Relaxed structures from a DFT study of one CO2 molecule in amorphous SiO2 of low density

They can include metastable forms, forms that only their symmetry keeps from distorting, and reference structures, such as a clean host or a free molecule. Many lattices were held, and may come from another functional. Learned potentials proposed many of the starting structures, and made any amorphous part.

A cell of the film with one added CO2 (1 C, 74 O and 36 Si atoms), relaxed in r2SCAN+rVV10:
111
Lattice="12.5069 0.0057 0.1266 0.0006 11.9632 -0.1631 0.1262 -0.1593 12.4645" pbc="T T T"
O 2.961 8.017 -0.059
Si 3.228 4.518 0.007
O 6.251 5.487 0.208
Si 12.272 10.273 0.179
Si 6.909 1.137 0.704
Si 7.495 6.366 0.736
Si 3.808 1.564 0.782
O 3.69 3.171 0.752
O 0.58 11.45 0.838
O 3.312 5.674 1.135
Si 12.148 5.832 1.087
O 5.345 1.147 1.184
O 0.954 6.741 1.225
Si 2.552 7.089 1.235
O 11.252 9.493 1.171
O 8.597 5.398 1.411
Si 9.722 0.985 1.542
O 12.226 4.315 1.663
O 2.771 0.903 1.812
O 8.123 1.257 1.768
O 10.903 6.558 1.816
O 7.044 7.452 1.861
Si 1.632 11.795 2.032
O 10.089 11.571 2.148
O 10.584 2.173 2.174
Si 10.288 9.977 2.388
O 8.826 9.279 2.473
O 2.334 10.411 2.462
Si 9.663 5.817 2.564
O 2.981 7.866 2.573
Si 11.338 3.469 2.71
Si 7.941 8.056 3.076
O 10.19 4.476 3.293
O 0.842 0.482 3.44
Si 2.449 9.126 3.429
O 8.96 6.871 3.571
O 12.412 2.975 3.79
O 11.047 9.577 3.75
O 1.004 8.723 4.011
O 6.963 8.458 4.293
Si 0.378 1.655 4.438
O 3.452 9.459 4.634
O 12.314 5.6 4.736
Si 12.169 9.235 4.848
O 11.639 1.108 5.417
C 11.694 4.863 5.402
O 1.538 2.122 5.454
O 12.463 10.598 5.684
O 9.891 11.219 5.696
Si 6.832 8.924 5.837
O 11.673 8.107 5.886
O 7.423 10.431 5.933
O 11.072 4.11 6.042
Si 11.37 11.728 6.08
Si 3.804 9.631 6.193
O 5.305 9.03 6.356
O 3.593 11.19 6.616
Si 8.708 10.943 6.744
O 7.747 7.939 6.776
Si 1.713 2.577 6.995
O 1.838 4.181 7.108
O 2.796 8.806 7.131
Si 11.791 7.527 7.39
O 3.005 1.737 7.515
O 12.379 6.013 7.454
O 8.411 0.318 7.744
O 11.428 0.04 7.834
O 9.179 9.812 7.815
Si 2.957 0.164 7.938
O 0.447 2.164 7.93
O 10.265 7.456 7.915
Si 1.173 5.332 8.029
Si 8.848 8.233 7.956
O 0.366 8.391 8.138
O 2.249 6.528 8.213
O 1.423 11.773 8.212
Si 1.983 8.133 8.333
Si 12.592 0.734 8.719
O 3.82 -0.059 9.254
Si 8.35 0.342 9.352
O 0.709 4.67 9.444
O 8.209 7.856 9.373
O 7.233 11.215 9.645
O 7.995 1.87 9.726
O 2.51 8.725 9.765
O 9.699 -0.107 10.086
O 12.066 0.917 10.245
O 5.474 1.618 10.346
O 6.639 4.045 10.335
O 6.103 6.645 10.416
Si 4.454 0.39 10.629
Si 6.817 2.474 10.634
Si 7.358 7.653 10.704
O 1.467 6.695 10.796
Si 0.883 5.212 10.949
Si 10.9 0.149 11.109
Si 5.847 5.212 11.136
Si 6.671 10.663 11.063
O 5.104 11.008 11.09
O 4.302 4.773 11.217
Si 2.026 8.136 11.206
O 6.865 9.09 11.236
O 11.541 10.722 11.427
O 3.444 0.9 11.776
O 1.874 4.252 11.813
O 8.231 6.976 11.897
O 0.905 9.074 11.851
O 12.041 5.431 11.952
O 7.201 2.259 12.189
O 7.357 11.523 12.256
O 10.286 0.858 12.433

A cell of the film with one added CO2 (1 C, 74 O and 36 Si atoms), relaxed in r2SCAN+rVV10:
111
Lattice="12.318 -0.1508 -0.2036 -0.1481 12.188 0.2682 -0.2065 0.2695 12.4608" pbc="T T T"
O 3.641 2.738 0.297
O 5.89 11.708 0.328
Si 11.788 1.931 0.43
O 5.243 9.156 0.444
O 9.283 11.198 0.505
Si 12.049 7.141 0.586
O 1.076 2.346 0.733
O 6.154 2.019 0.816
O 10.892 3.193 0.83
O 3.436 11.037 0.828
Si 5.074 3.231 0.863
Si 10.451 4.716 1.015
O 11.816 5.599 1.024
Si 4.277 7.996 1.043
Si 10.807 11.356 1.063
O 11.296 0.67 1.34
O 5.169 6.965 1.874
O -0.013 8.121 2.124
O 3.229 8.739 2.05
Si 2.847 10.322 2.154
O 11.052 10.268 2.226
O 1.25 10.466 2.154
O 4.946 3.703 2.387
O 9.615 4.835 2.384
O 7.561 6.509 2.841
Si 0.067 9.569 2.793
Si 6.021 6.875 3.233
Si 8.422 5.225 3.371
C 7.372 0.042 3.46
O 7.374 3.982 3.541
O 3.405 10.991 3.51
O 6.254 0.358 3.593
O 8.34 11.914 3.596
Si 5.751 4.07 3.735
O 5.437 5.626 4.107
O 5.933 8.249 4.091
O 0.358 9.26 4.343
O 3.497 1.023 4.672
O 9.084 5.647 4.788
O 5.256 3.078 4.882
Si 3.087 11.622 4.967
O 1.546 11.306 5.428
Si 4.279 2.057 5.64
O 9.962 8.076 5.592
Si 6.349 8.503 5.649
Si 0.97 9.808 5.733
O 7.077 9.941 5.845
Si 8.969 6.804 5.892
O 7.426 7.337 6.006
O 4.034 10.863 6.055
O 2.261 8.963 6.299
O 3.183 2.94 6.455
O 4.98 8.474 6.545
O 9.595 10.554 6.457
O 7.675 0.138 6.604
O 5.187 1.146 6.611
O 12.045 9.583 6.562
Si 10.478 9.198 6.675
Si 3.727 9.475 6.852
Si 8.045 10.775 6.855
O 9.434 6.189 7.329
Si 6.42 0.67 7.506
Si 2.895 3.038 8.039
O 10.183 8.546 8.141
O 3.636 9.71 8.447
O 7.913 10.222 8.376
O 1.88 1.86 8.465
O 6.806 1.928 8.469
O 2.255 4.455 8.531
Si 9.385 7.198 8.6
O 4.319 2.817 8.762
O 5.818 11.62 8.751
O 7.795 7.408 8.867
Si 5.748 2.646 9.47
Si 6.774 10.522 9.487
O 2.192 11.615 9.535
Si 1.608 0.803 9.646
O 0.028 0.439 9.673
Si 3.074 10.31 9.837
O 6.127 9.1 9.911
O 6.311 4.079 9.978
O 10.009 6.674 9.995
Si 2.377 5.029 10.051
O 1.868 6.552 10.211
Si 6.959 7.747 10.205
O 3.926 5.019 10.418
O 9.639 12.262 10.478
O 5.917 6.617 10.623
O 2.204 9.157 10.567
Si 11.311 0.353 10.68
O 5.453 1.711 10.759
Si 5.44 5.122 10.881
O 4.227 10.83 10.857
O 7.403 11.068 10.861
O 2.066 1.437 11.082
O 1.624 4.04 11.097
O 11.313 1.846 11.328
Si 2.04 7.735 11.308
O 8.064 7.827 11.399
Si 9.451 6.994 11.498
Si 8.461 12.041 11.574
O 7.854 1.237 11.709
Si 2.007 2.764 12.038
Si 6.279 1.272 12.077
O 0.735 7.749 12.23
O 11.521 11.484 12.157
O 9.308 5.571 12.273
O 3.313 7.486 12.299
O 10.492 7.925 12.308
O 5.487 4.715 12.443
Si 4.554 10.9 12.434

A cell of the film with one added CO2 (1 C, 74 O and 36 Si atoms), relaxed in r2SCAN+rVV10:
111
Lattice="12.318 -0.1508 -0.2036 -0.1481 12.188 0.2682 -0.2065 0.2695 12.4608" pbc="T T T"
O 3.636 2.746 0.296
O 5.883 11.716 0.312
Si 11.796 1.933 0.439
O 5.265 9.169 0.48
O 9.298 11.223 0.513
Si 12.064 7.116 0.598
O 1.078 2.393 0.74
O 6.146 2.021 0.816
O 10.876 3.178 0.843
O 3.438 11.035 0.842
Si 5.072 3.234 0.861
Si 10.436 4.704 1.018
Si 4.283 7.997 1.034
O 11.805 5.58 1.052
Si 10.829 11.351 1.056
O 11.336 0.658 1.346
O 2.42 5.338 1.717
O 5.163 6.956 1.866
O 3.224 8.724 2.044
O 0.002 8.103 2.133
Si 2.852 10.308 2.161
O 11.059 10.253 2.215
O 1.255 10.457 2.168
O 4.935 3.687 2.392
O 9.589 4.831 2.378
C 2.187 4.69 2.663
Si 0.071 9.554 2.795
O 7.543 6.508 2.858
Si 5.998 6.868 3.235
Si 8.408 5.226 3.379
O 3.417 10.97 3.52
O 1.96 4.049 3.612
O 7.361 3.986 3.553
Si 5.742 4.06 3.741
O 5.401 5.614 4.1
O 5.901 8.233 4.104
O 0.349 9.249 4.349
O 3.521 1 4.664
O 9.085 5.647 4.788
O 5.254 3.056 4.881
Si 3.085 11.603 4.973
O 1.54 11.3 5.423
Si 4.27 2.047 5.647
O 9.945 8.08 5.59
Si 6.328 8.489 5.658
Si 0.957 9.804 5.738
Si 8.959 6.803 5.892
O 7.053 9.924 5.863
O 7.411 7.323 6.005
O 4.022 10.848 6.071
O 2.242 8.958 6.313
O 9.571 10.556 6.446
O 3.171 2.929 6.453
O 7.658 0.136 6.616
O 5.17 1.137 6.627
O 4.96 8.454 6.558
O 12.025 9.595 6.558
Si 10.458 9.205 6.671
Si 3.712 9.46 6.867
Si 8.021 10.774 6.857
O 9.43 6.192 7.329
Si 6.41 0.67 7.521
Si 2.893 3.052 8.037
O 10.172 8.553 8.138
O 7.909 10.225 8.382
O 1.872 1.885 8.479
O 6.8 1.937 8.47
O 2.264 4.476 8.518
O 3.622 9.699 8.462
Si 9.383 7.201 8.6
O 4.318 2.835 8.758
O 5.815 11.627 8.779
O 7.794 7.408 8.874
Si 5.745 2.66 9.471
Si 6.779 10.526 9.502
O 2.21 11.64 9.531
Si 1.609 0.817 9.649
O 0.031 0.44 9.668
Si 3.054 10.311 9.844
O 6.135 9.104 9.929
O 6.312 4.09 9.982
Si 2.382 5.046 10.041
O 10.018 6.678 9.99
O 1.873 6.569 10.194
Si 6.967 7.752 10.217
O 3.928 5.032 10.419
O 9.644 12.275 10.483
O 5.926 6.625 10.641
O 2.139 9.18 10.557
Si 11.318 0.354 10.679
O 5.446 1.727 10.76
Si 5.441 5.131 10.888
O 4.21 10.797 10.874
O 7.418 11.066 10.873
O 2.051 1.445 11.093
O 1.626 4.05 11.078
O 11.33 1.843 11.337
Si 2.037 7.748 11.298
O 8.082 7.829 11.404
Si 9.464 6.99 11.495
Si 8.466 12.054 11.58
O 7.85 1.246 11.704
Si 2.004 2.784 12.032
Si 6.275 1.279 12.075
O 11.532 11.476 12.147
O 3.347 7.542 12.243
O 0.752 7.713 12.246
O 9.316 5.56 12.262
O 10.512 7.906 12.315
O 5.485 4.722 12.449
Si 4.555 10.896 12.445

A cell of the film with one added CO2 (1 C, 74 O and 36 Si atoms), relaxed in r2SCAN+rVV10:
111
Lattice="12.318 -0.1508 -0.2036 -0.1481 12.188 0.2682 -0.2065 0.2695 12.4608" pbc="T T T"
O 3.632 2.741 0.304
O 5.883 11.698 0.329
Si 11.783 1.927 0.446
O 5.235 9.142 0.443
O 9.288 11.183 0.511
Si 12.047 7.132 0.589
O 1.07 2.339 0.742
O 6.141 2.012 0.831
O 3.431 11.026 0.829
Si 5.069 3.229 0.869
O 10.882 3.181 0.859
Si 10.451 4.712 1.016
O 11.819 5.588 1.025
Si 4.272 7.983 1.05
Si 10.81 11.345 1.067
O 11.287 0.662 1.357
O 5.16 6.954 1.886
O -0.007 8.115 2.124
O 3.226 8.73 2.057
Si 2.851 10.314 2.159
O 11.057 10.262 2.235
O 1.254 10.462 2.17
O 4.939 3.702 2.392
O 9.604 4.858 2.373
Si 0.071 9.559 2.799
O 7.551 6.508 2.857
O 8.619 0.434 3.245
Si 6.01 6.868 3.247
Si 8.42 5.226 3.376
O 7.374 3.977 3.536
O 3.42 10.988 3.509
C 9.292 1.301 3.648
Si 5.752 4.063 3.737
O 9.965 2.164 4.058
O 5.432 5.613 4.12
O 5.913 8.238 4.106
O 0.356 9.246 4.349
O 3.525 1.006 4.67
O 9.084 5.644 4.791
O 5.271 3.052 4.877
Si 3.091 11.608 4.968
O 1.546 11.3 5.418
Si 4.288 2.047 5.649
O 9.956 8.078 5.587
Si 6.339 8.495 5.66
Si 0.965 9.803 5.736
Si 8.967 6.803 5.892
O 7.059 9.933 5.864
O 7.423 7.332 6.009
O 4.029 10.85 6.061
O 2.251 8.959 6.311
O 9.583 10.559 6.439
O 3.19 2.93 6.459
O 7.68 0.144 6.615
O 5.19 1.137 6.623
O 4.97 8.459 6.559
O 12.034 9.595 6.558
Si 10.467 9.204 6.667
Si 3.721 9.464 6.862
Si 8.034 10.777 6.853
O 9.439 6.194 7.329
Si 6.427 0.669 7.519
Si 2.901 3.028 8.044
O 10.172 8.557 8.135
O 7.92 10.227 8.379
O 1.889 1.848 8.469
O 6.811 1.927 8.481
O 2.257 4.443 8.536
O 3.629 9.706 8.455
Si 9.385 7.204 8.598
O 4.325 2.811 8.769
O 5.823 11.618 8.762
O 7.794 7.402 8.87
Si 5.752 2.643 9.483
Si 6.781 10.518 9.492
O 2.178 11.603 9.549
O 0.021 0.449 9.679
Si 1.605 0.799 9.654
Si 3.068 10.303 9.845
O 6.132 9.097 9.913
O 6.312 4.079 9.985
O 10.017 6.687 9.992
Si 2.374 5.019 10.056
O 1.869 6.543 10.211
Si 6.956 7.74 10.208
O 3.922 5.004 10.429
O 9.637 12.26 10.491
O 5.905 6.615 10.622
O 2.204 9.146 10.576
Si 11.307 0.357 10.689
O 5.458 1.712 10.775
Si 5.437 5.118 10.888
O 4.224 10.823 10.86
O 7.406 11.059 10.87
O 2.061 1.434 11.09
O 1.614 4.035 11.102
O 11.302 1.846 11.345
Si 2.037 7.723 11.313
O 8.06 7.809 11.404
Si 9.453 6.986 11.496
Si 8.458 12.034 11.587
O 7.854 1.228 11.73
Si 2 2.761 12.046
Si 6.277 1.263 12.097
O 0.728 7.738 12.226
O 11.528 11.488 12.165
O 9.323 5.552 12.256
O 3.304 7.47 12.309
O 10.485 7.915 12.32
O 5.487 4.712 12.45
Si 4.552 10.888 12.436

A cell of the film with one added CO2 (1 C, 74 O and 36 Si atoms), relaxed in r2SCAN+rVV10:
111
Lattice="12.318 -0.1508 -0.2036 -0.1481 12.188 0.2682 -0.2065 0.2695 12.4608" pbc="T T T"
O 3.636 2.751 0.283
O 5.911 11.681 0.315
Si 11.792 1.948 0.428
O 5.228 9.14 0.431
O 9.317 11.222 0.477
Si 12.052 7.131 0.59
O 1.076 2.376 0.723
O 6.135 1.997 0.812
O 10.882 3.193 0.848
O 3.453 11.045 0.843
Si 5.072 3.221 0.862
Si 10.444 4.718 1.031
O 11.81 5.597 1.048
Si 4.271 7.982 1.047
Si 10.848 11.366 1.026
O 11.332 0.668 1.329
O 5.159 6.957 1.886
O 3.224 8.737 2.047
O 0.026 8.129 2.109
Si 2.861 10.322 2.162
O 11.065 10.267 2.189
O 1.264 10.485 2.171
O 7.767 9.447 2.299
O 4.94 3.676 2.389
O 9.609 4.847 2.397
C 7.738 10.543 2.703
Si 0.079 9.573 2.783
O 7.543 6.5 2.877
O 7.71 11.636 3.117
Si 5.999 6.854 3.253
Si 8.412 5.218 3.389
O 7.374 3.969 3.537
O 3.432 10.975 3.522
Si 5.755 4.042 3.731
O 5.416 5.59 4.11
O 5.865 8.205 4.139
O 0.342 9.263 4.338
O 3.522 0.998 4.672
O 9.073 5.626 4.811
O 5.284 3.029 4.872
Si 3.091 11.6 4.977
O 1.545 11.296 5.422
Si 4.29 2.04 5.645
O 9.942 8.063 5.595
Si 6.32 8.47 5.68
Si 0.956 9.801 5.732
O 7.053 9.91 5.84
Si 8.955 6.788 5.908
O 7.409 7.312 6.028
O 4.026 10.84 6.073
O 2.241 8.953 6.307
O 3.198 2.943 6.44
O 9.569 10.542 6.431
O 7.66 0.123 6.607
O 5.173 1.128 6.634
O 4.963 8.453 6.595
O 12.024 9.585 6.553
Si 10.458 9.193 6.669
Si 8.018 10.761 6.838
Si 3.707 9.456 6.874
O 9.432 6.187 7.348
Si 6.419 0.659 7.518
Si 2.919 3.047 8.026
O 10.172 8.552 8.141
O 7.898 10.201 8.359
O 1.913 1.863 8.451
O 6.816 1.918 8.475
O 2.276 4.462 8.516
O 3.603 9.701 8.465
Si 9.382 7.203 8.613
O 4.343 2.834 8.749
O 5.816 11.613 8.768
O 7.793 7.407 8.883
Si 5.76 2.641 9.475
Si 6.779 10.511 9.486
O 2.168 11.613 9.547
O 0.022 0.493 9.638
Si 1.61 0.82 9.635
O 6.124 9.098 9.928
Si 3.053 10.312 9.853
O 6.327 4.068 9.996
Si 2.393 5.035 10.036
O 10.012 6.691 10.01
O 9.794 0.103 10.184
O 1.897 6.563 10.186
Si 6.956 7.745 10.223
O 3.937 5.003 10.423
O 5.917 6.611 10.635
O 2.191 9.164 10.6
Si 11.315 0.389 10.653
O 5.448 1.698 10.756
O 7.433 11.058 10.849
Si 5.45 5.113 10.892
O 4.214 10.837 10.859
O 2.058 1.452 11.075
O 1.622 4.055 11.078
O 11.307 1.87 11.325
Si 2.039 7.724 11.309
O 8.06 7.827 11.417
Si 9.449 7 11.514
Si 8.473 12.056 11.55
O 7.851 1.238 11.694
Si 2.004 2.783 12.025
Si 6.277 1.257 12.075
O 11.548 11.506 12.115
O 0.722 7.703 12.21
O 9.31 5.571 12.281
O 3.303 7.467 12.309
O 10.49 7.926 12.33
Si 4.555 10.89 12.432
O 5.496 4.709 12.454

A cell of the film with one added CO2 (1 C, 74 O and 36 Si atoms), relaxed in r2SCAN+rVV10:
111
Lattice="12.318 -0.1508 -0.2036 -0.1481 12.188 0.2682 -0.2065 0.2695 12.4608" pbc="T T T"
O 3.661 2.716 0.305
O 5.92 11.655 0.32
Si 11.814 1.894 0.426
O 5.261 9.107 0.436
O 9.312 11.16 0.479
Si 12.076 7.106 0.581
O 1.102 2.301 0.736
O 6.157 1.961 0.85
O 10.92 3.154 0.835
O 3.464 10.998 0.822
Si 5.102 3.196 0.868
Si 10.483 4.681 1.003
O 11.849 5.561 1.014
Si 4.294 7.955 1.048
Si 10.838 11.314 1.031
O 11.32 0.624 1.324
O 5.18 6.92 1.879
O 0.03 8.084 2.118
O 3.259 8.71 2.061
O 11.08 10.224 2.195
Si 2.879 10.293 2.155
O 1.281 10.437 2.16
O 4.978 3.703 2.38
O 9.644 4.817 2.368
O 7.585 6.486 2.822
Si 0.095 9.534 2.784
Si 6.05 6.85 3.228
Si 8.455 5.21 3.358
O 7.411 3.966 3.533
O 3.441 10.978 3.504
Si 5.793 4.051 3.727
O 5.481 5.605 4.125
O 5.968 8.232 4.07
O 0.365 9.235 4.34
O 3.537 1.002 4.665
O 5.282 3.04 4.85
O 9.125 5.656 4.762
Si 3.102 11.604 4.961
O 1.558 11.288 5.405
Si 4.316 2.035 5.637
O 9.992 8.078 5.583
Si 6.388 8.514 5.62
Si 0.99 9.787 5.723
O 7.124 9.945 5.804
Si 9.005 6.8 5.876
O 7.459 7.342 5.996
O 4.042 10.864 6.064
O 2.289 8.948 6.279
O 3.231 2.928 6.456
O 5.021 8.495 6.515
O 9.632 10.552 6.455
O 7.717 0.126 6.624
O 5.234 1.136 6.606
O 12.076 9.566 6.565
Si 10.505 9.191 6.675
O 6.923 4.534 6.847
Si 3.752 9.462 6.842
Si 8.075 10.765 6.839
C 6.015 5.166 7.225
O 9.478 6.185 7.309
Si 6.453 0.64 7.514
O 5.091 5.771 7.609
Si 2.934 3.007 8.041
O 10.196 8.539 8.139
O 7.925 10.172 8.346
O 1.93 1.815 8.449
O 3.654 9.675 8.44
O 6.837 1.866 8.514
O 2.282 4.41 8.545
Si 9.414 7.178 8.59
O 5.832 11.573 8.73
O 4.361 2.782 8.76
O 7.815 7.342 8.861
Si 5.776 2.601 9.493
Si 6.796 10.48 9.465
O 2.21 11.575 9.542
Si 1.638 0.773 9.64
O 0.054 0.428 9.655
Si 3.099 10.273 9.833
O 6.157 9.058 9.902
O 6.338 4.049 9.967
O 10.047 6.66 9.984
Si 2.403 4.989 10.061
O 1.902 6.515 10.207
Si 6.981 7.703 10.2
O 3.944 4.959 10.458
O 9.661 12.251 10.463
O 5.936 6.58 10.632
O 2.235 9.118 10.566
Si 11.334 0.336 10.661
O 5.462 1.695 10.796
O 4.256 10.79 10.849
O 7.431 11.041 10.831
Si 5.466 5.082 10.887
O 2.096 1.413 11.074
O 1.634 4.011 11.107
O 11.34 1.821 11.321
Si 2.063 7.697 11.305
O 8.092 7.787 11.388
Si 9.482 6.961 11.488
Si 8.48 12.015 11.556
O 7.869 1.202 11.711
Si 2.031 2.734 12.041
Si 6.298 1.229 12.101
O 11.55 11.454 12.127
O 0.749 7.717 12.212
O 9.348 5.529 12.251
O 3.323 7.444 12.311
O 10.511 7.89 12.316
O 5.544 4.659 12.441
Si 4.581 10.853 12.426

A cell of the film with one added CO2 (1 C, 74 O and 36 Si atoms), relaxed in r2SCAN+rVV10:
111
Lattice="12.318 -0.1508 -0.2036 -0.1481 12.188 0.2682 -0.2065 0.2695 12.4608" pbc="T T T"
O 3.602 2.768 0.311
O 5.855 11.709 0.33
Si 11.757 1.943 0.437
O 5.209 9.159 0.457
O 9.251 11.226 0.499
Si 12.025 7.141 0.595
O 1.042 2.367 0.734
O 6.103 2.022 0.834
O 3.402 11.043 0.832
Si 5.042 3.25 0.873
O 10.856 3.196 0.854
Si 10.42 4.723 1.016
O 11.786 5.603 1.043
Si 10.781 11.365 1.046
Si 4.239 7.999 1.051
O 11.277 0.671 1.34
O 5.119 6.967 1.892
O -0.027 8.133 2.124
O 3.185 8.744 2.051
Si 2.818 10.33 2.161
O 11.019 10.27 2.207
O 1.221 10.487 2.174
O 4.929 3.737 2.392
O 9.565 4.867 2.37
Si 0.035 9.581 2.793
O 7.514 6.535 2.856
Si 5.971 6.887 3.253
Si 8.388 5.259 3.375
O 3.394 10.995 3.513
O 7.352 4.011 3.571
Si 5.728 4.087 3.75
O 5.398 5.636 4.131
O 5.875 8.262 4.106
O 0.308 9.275 4.348
O 3.493 1.02 4.666
O 9.077 5.691 4.779
O 5.231 3.055 4.86
Si 3.06 11.624 4.968
O 1.514 11.321 5.413
Si 4.25 2.065 5.645
O 9.935 8.124 5.585
Si 6.308 8.524 5.657
Si 0.932 9.827 5.732
Si 8.946 6.851 5.881
O 7.03 9.963 5.853
O 7.404 7.373 6.003
O 3.995 10.871 6.069
O 2.219 8.978 6.299
O 3.151 2.951 6.45
O 9.551 10.592 6.453
O 7.627 0.157 6.627
O 5.145 1.159 6.632
O 4.944 8.486 6.562
O 12.01 9.63 6.564
Si 10.443 9.244 6.674
O 7.197 4.287 6.824
C 8.199 3.683 6.902
Si 3.685 9.481 6.863
Si 7.999 10.799 6.857
O 9.191 3.075 6.964
O 9.432 6.232 7.315
Si 6.367 0.659 7.529
Si 2.866 3.05 8.035
O 10.153 8.588 8.139
O 7.878 10.232 8.377
O 1.854 1.869 8.462
O 6.763 1.896 8.515
O 2.228 4.466 8.528
O 3.581 9.712 8.458
Si 9.37 7.231 8.595
O 4.288 2.827 8.76
O 5.762 11.599 8.755
O 7.778 7.417 8.864
Si 5.701 2.643 9.491
Si 6.74 10.52 9.491
Si 1.573 0.823 9.65
O 2.153 11.628 9.552
O -0.01 0.471 9.667
Si 3.03 10.318 9.849
O 6.103 9.097 9.921
O 6.289 4.069 9.99
Si 2.354 5.04 10.047
O 10.001 6.701 9.985
O 9.745 0.104 10.206
O 1.853 6.566 10.201
Si 6.939 7.746 10.204
O 3.903 5.019 10.417
O 5.899 6.613 10.615
O 2.155 9.17 10.582
Si 11.27 0.38 10.672
O 5.386 1.723 10.785
Si 5.417 5.122 10.882
O 4.191 10.824 10.865
O 7.37 11.081 10.859
O 2.031 1.46 11.085
O 1.594 4.061 11.097
O 11.273 1.865 11.334
Si 2.011 7.739 11.31
O 8.045 7.823 11.398
Si 9.437 6.999 11.49
Si 8.419 12.066 11.57
O 7.801 1.255 11.704
Si 1.974 2.787 12.042
Si 6.23 1.279 12.093
O 11.487 11.498 12.138
O 0.708 7.729 12.233
O 9.301 5.566 12.25
O 3.285 7.492 12.299
O 10.469 7.927 12.316
O 5.464 4.724 12.445
Si 4.521 10.9 12.44
